Relaxed crystal structures

CoZn2Si (P4/nmm), relaxed in r2SCAN:
{"group": "P4/nmm", "origin": 2, "cell": {"a": 3.688, "c": 8.134}, "sites": [["Co", "2a", 0.75, 0.25, 0], ["Zn", "2c", 0.25, 0.25, 0.2311], ["Zn", "2c", 0.25, 0.25, 0.5415], ["Si", "2c", 0.25, 0.25, 0.8368]]}

CoZn2Si (P42/mnm), relaxed in r2SCAN:
{"group": "P4_2/mnm", "cell": {"a": 5.704, "c": 7.168}, "sites": [["Co", "4f", 0.3417, 0.3417, 0], ["Si", "4c", 0, 0.5, 0], ["Zn", "8j", 0.1627, 0.1627, 0.2653]]}

CoZn2Si (P21), relaxed in r2SCAN:
{"group": "P2_1", "cell": {"a": 4.41, "b": 4.469, "c": 49.779, "beta": 90.31}, "sites": [["Co", "2a", 0.8959, 0.144, 0.0127], ["Co", "2a", 0.3971, 0.8544, 0.0309], ["Co", "2a", 0.6083, 0.3543, 0.0563], ["Co", "2a", 0.1093, 0.644, 0.0746], ["Co", "2a", 0.901, 0.1442, 0.1], ["Co", "2a", 0.4038, 0.8542, 0.1181], ["Co", "2a", 0.612, 0.3554, 0.1435], ["Co", "2a", 0.1156, 0.6452, 0.1614], ["Co", "2a", 0.9036, 0.1454, 0.1867], ["Co", "2a", 0.4121, 0.8486, 0.2065], ["Si", "2a", 0.407, 0.3417, 0.0136], ["Si", "2a", 0.908, 0.6567, 0.03], ["Si", "2a", 0.0972, 0.1567, 0.0572], ["Si", "2a", 0.5983, 0.8418, 0.0736], ["Si", "2a", 0.4123, 0.3417, 0.1008], ["Si", "2a", 0.9128, 0.6568, 0.1171], ["Si", "2a", 0.1024, 0.1563, 0.1443], ["Si", "2a", 0.6019, 0.8414, 0.1611], ["Si", "2a", 0.411, 0.3384, 0.1882], ["Si", "2a", 0.9123, 0.6461, 0.2034], ["Zn", "2a", 0.0102, 0.0734, 0.236], ["Zn", "2a", 0.5306, 0.388, 0.2366], ["Zn", "2a", 0.0085, 0.5579, 0.2638], ["Zn", "2a", 0.498, 0.884, 0.2616], ["Zn", "2a", -0.0197, 0.0467, 0.2911], ["Zn", "2a", 0.4815, 0.3794, 0.2918], ["Zn", "2a", -0.0175, 0.5417, 0.3195], ["Zn", "2a", 0.4849, 0.8783, 0.3188], ["Zn", "2a", -0.0104, 0.0418, 0.3472], ["Zn", "2a", 0.4871, 0.3777, 0.3473], ["Zn", "2a", -0.014, 0.5426, 0.3749], ["Zn", "2a", 0.4868, 0.8775, 0.3752], ["Zn", "2a", -0.0111, 0.0431, 0.4029], ["Zn", "2a", 0.4891, 0.3775, 0.4028], ["Zn", "2a", -0.0059, 0.5442, 0.4306], ["Zn", "2a", 0.4935, 0.8782, 0.4306], ["Zn", "2a", -0.0049, 0.0434, 0.4584], ["Zn", "2a", 0.4956, 0.3781, 0.4584], ["Zn", "2a", -0.0023, 0.5434, 0.4862], ["Zn", "2a", 0.4978, 0.8777, 0.4861]]}

CoZn2Si (F-43m), relaxed in r2SCAN:
{"group": "F-43m", "cell": {"a": 5.785}, "sites": [["Si", "4a", 0, 0, 0], ["Zn", "4b", 0.5, 0.5, 0.5], ["Co", "4c", 0.25, 0.25, 0.25], ["Zn", "4d", 0.75, 0.75, 0.75]]}

CoZn2Si (P1), relaxed in r2SCAN:
{"group": "P1", "cell": {"a": 4.497, "b": 4.387, "c": 50.183, "alpha": 91.6, "beta": 90.81, "gamma": 90}, "sites": [["Co", "1a", 0.856, 0.648, 0.0092], ["Co", "1a", 0.3601, 0.8655, 0.0343], ["Co", "1a", 0.6523, 0.3716, 0.0525], ["Co", "1a", 0.1558, 0.1697, 0.0776], ["Co", "1a", 0.8691, 0.6745, 0.0959], ["Co", "1a", 0.3776, 0.8955, 0.121], ["Co", "1a", 0.6624, 0.3957, 0.1394], ["Co", "1a", 0.1668, 0.1906, 0.1635], ["Co", "1a", 0.8814, 0.7006, 0.1807], ["Co", "1a", 0.4193, 0.9235, 0.2084], ["Co", "1a", 0.1429, 0.1422, 0.991], ["Co", "1a", 0.6389, 0.3437, 0.9659], ["Co", "1a", 0.3461, 0.8379, 0.9478], ["Co", "1a", 0.8419, 0.6202, 0.9226], ["Co", "1a", 0.1293, 0.1151, 0.9045], ["Co", "1a", 0.6244, 0.3161, 0.8791], ["Co", "1a", 0.3327, 0.8108, 0.8616], ["Co", "1a", 0.825, 0.5915, 0.836], ["Co", "1a", 0.1188, 0.0817, 0.8178], ["Co", "1a", 0.5899, 0.2978, 0.7915], ["Si", "1a", 0.6587, 0.1584, 0.0083], ["Si", "1a", 0.1629, 0.3552, 0.0353], ["Si", "1a", 0.8499, 0.8602, 0.0515], ["Si", "1a", 0.3531, 0.6807, 0.0786], ["Si", "1a", 0.672, 0.1852, 0.0947], ["Si", "1a", 0.1773, 0.3838, 0.1218], ["Si", "1a", 0.8617, 0.8842, 0.1381], ["Si", "1a", 0.3697, 0.7043, 0.1669], ["Si", "1a", 0.6905, 0.2073, 0.1819], ["Si", "1a", 0.3402, 0.6531, 0.992], ["Si", "1a", 0.8358, 0.8327, 0.965], ["Si", "1a", 0.149, 0.3279, 0.9488], ["Si", "1a", 0.6448, 0.1309, 0.9217], ["Si", "1a", 0.3268, 0.6248, 0.9056], ["Si", "1a", 0.8214, 0.8057, 0.8785], ["Si", "1a", 0.1331, 0.2997, 0.8623], ["Si", "1a", 0.6281, 0.1004, 0.8345], ["Si", "1a", 0.3142, 0.5895, 0.8204], ["Si", "1a", 0.8186, 0.7756, 0.7916], ["Si", "1a", 0.0846, 0.282, 0.7746], ["Zn", "1a", 0.1588, 0.4036, 0.2107], ["Zn", "1a", 0.6316, 0.4211, 0.2332], ["Zn", "1a", 0.9256, 0.9106, 0.2296], ["Zn", "1a", 0.1035, 0.3912, 0.2629], ["Zn", "1a", 0.4301, 0.9005, 0.2592], ["Zn", "1a", 0.6003, 0.3992, 0.2892], ["Zn", "1a", 0.9334, 0.897, 0.2892], ["Zn", "1a", 0.1029, 0.4098, 0.3177], ["Zn", "1a", 0.4371, 0.9086, 0.3165], ["Zn", "1a", 0.6075, 0.415, 0.3447], ["Zn", "1a", 0.9424, 0.917, 0.345], ["Zn", "1a", 0.112, 0.4233, 0.3726], ["Zn", "1a", 0.4473, 0.9217, 0.3727], ["Zn", "1a", 0.6183, 0.4306, 0.4004], ["Zn", "1a", 0.9522, 0.9314, 0.4002], ["Zn", "1a", 0.1246, 0.4378, 0.4279], ["Zn", "1a", 0.4576, 0.9379, 0.4279], ["Zn", "1a", 0.6293, 0.4442, 0.4555], ["Zn", "1a", 0.9627, 0.9439, 0.4554], ["Zn", "1a", 0.1349, 0.4516, 0.4832], ["Zn", "1a", 0.4689, 0.952, 0.483], ["Zn", "1a", 0.3496, 0.7897, 0.7677], ["Zn", "1a", 1.017, 0.9956, 0.7308], ["Zn", "1a", 0.7009, 0.4801, 0.7353], ["Zn", "1a", 0.5205, 0.9845, 0.7063], ["Zn", "1a", 0.1966, 0.4909, 0.7059], ["Zn", "1a", 1.0108, 0.9882, 0.6772], ["Zn", "1a", 0.6819, 0.4888, 0.6765], ["Zn", "1a", 0.5045, 0.9859, 0.6493], ["Zn", "1a", 0.1738, 0.4838, 0.6494], ["Zn", "1a", 0.9964, 0.9785, 0.6214], ["Zn", "1a", 0.664, 0.4805, 0.6213], ["Zn", "1a", 0.49, 0.975, 0.5936], ["Zn", "1a", 0.1582, 0.4738, 0.5937], ["Zn", "1a", 0.9855, 0.9694, 0.5658], ["Zn", "1a", 0.6524, 0.4697, 0.5661], ["Zn", "1a", 0.4797, 0.9633, 0.5383], ["Zn", "1a", 0.1462, 0.4633, 0.5384], ["Zn", "1a", 0.9746, 0.9578, 0.5107], ["Zn", "1a", 0.6406, 0.4578, 0.5106]]}

CoZn2Si (P21), relaxed in r2SCAN:
{"group": "P2_1", "cell": {"a": 4.597, "b": 4.234, "c": 10.456, "beta": 93.81}, "sites": [["Co", "2a", 0.8595, 0.644, 0.0432], ["Co", "2a", 0.3935, 0.8728, 0.1686], ["Si", "2a", 0.6611, 0.1494, 0.0318], ["Si", "2a", 0.1631, 0.3499, 0.1693], ["Zn", "2a", 0.6404, 0.3753, 0.2735], ["Zn", "2a", 0.9283, 0.8669, 0.2825], ["Zn", "2a", 0.0793, 0.3509, 0.4425], ["Zn", "2a", 0.4352, 0.8473, 0.4208]]}

CoZn2Si (P21), relaxed in r2SCAN:
{"group": "P2_1", "cell": {"a": 4.527, "b": 4.322, "c": 31.058, "beta": 93.88}, "sites": [["Co", "2a", 0.0879, 0.0005, 0.3744], ["Co", "2a", 0.1517, 0.0022, 0.5147], ["Co", "2a", 0.2204, 1, 0.6546], ["Co", "2a", 0.2813, 0.7315, 0.304], ["Co", "2a", 0.3299, 0.7113, 0.4442], ["Co", "2a", 0.3945, 0.7108, 0.5845], ["Zn", "2a", 0.09, 0.709, 0.8631], ["Zn", "2a", 0.1462, 0.7106, 0.9539], ["Zn", "2a", 0.1894, 0.7097, 0.0449], ["Zn", "2a", 0.2077, 0.2311, 0.7334], ["Zn", "2a", 0.2393, 0.7094, 0.1375], ["Zn", "2a", 0.2237, 0.2061, 0.8186], ["Zn", "2a", 0.2804, 0.7177, 0.2237], ["Zn", "2a", 0.286, 0.2108, 0.9091], ["Zn", "2a", 0.3316, 0.2099, 0.0003], ["Zn", "2a", 0.3802, 0.2099, 0.0914], ["Zn", "2a", 0.4499, 0.2101, 0.1821], ["Zn", "2a", 0.5042, 0.2371, 0.2671], ["Si", "2a", 0.0509, 0.2069, 0.3031], ["Si", "2a", 0.1326, 0.2022, 0.443], ["Si", "2a", 0.1954, 0.2008, 0.5832], ["Si", "2a", 0.2848, 0.5099, 0.3716], ["Si", "2a", 0.3486, 0.5116, 0.513], ["Si", "2a", 0.4077, 0.5062, 0.6523]]}
